Relaxed crystal structures

NiCuH (P4/mmm), relaxed in r2SCAN+rVV10:
{"group": "P4/mmm", "cell": {"a": 2.518, "c": 3.752}, "sites": [["Ni", "1a", 0, 0, 0], ["Cu", "1d", 0.5, 0.5, 0.5], ["H", "1c", 0.5, 0.5, 0]]}

LiNiP (P4/nmm), relaxed in r2SCAN+rVV10:
{"group": "P4/nmm", "origin": 2, "cell": {"a": 3.67, "c": 5.833}, "sites": [["Ni", "2a", 0.75, 0.25, 0], ["P", "2c", 0.25, 0.25, 0.2208], ["Li", "2c", 0.25, 0.25, 0.6593]]}

NaNiP (P4/nmm), relaxed in r2SCAN+rVV10:
{"group": "P4/nmm", "origin": 2, "cell": {"a": 3.896, "c": 6.316}, "sites": [["Ni", "2a", 0.75, 0.25, 0], ["P", "2c", 0.25, 0.25, 0.1777], ["Na", "2c", 0.25, 0.25, 0.6498]]}

NaNiGe (P4/nmm), relaxed in r2SCAN+rVV10:
{"group": "P4/nmm", "origin": 2, "cell": {"a": 4.087, "c": 6.481}, "sites": [["Ni", "2a", 0.75, 0.25, 0], ["Ge", "2c", 0.25, 0.25, 0.1747], ["Na", "2c", 0.25, 0.25, 0.6583]]}

NaNiSi (P4/nmm), relaxed in r2SCAN+rVV10:
{"group": "P4/nmm", "origin": 2, "cell": {"a": 4.011, "c": 6.476}, "sites": [["Ni", "2a", 0.75, 0.25, 0], ["Si", "2c", 0.25, 0.25, 0.1627], ["Na", "2c", 0.25, 0.25, 0.6537]]}

CaNiGe (Pnma), relaxed in r2SCAN+rVV10:
{"group": "Pnma", "cell": {"a": 7.029, "b": 4.296, "c": 6.992}, "sites": [["Ca", "4c", -0.0114, 0.25, 0.6884], ["Ni", "4c", 0.1673, 0.25, 0.0818], ["Ge", "4c", 0.8143, 0.25, 0.0952]]}
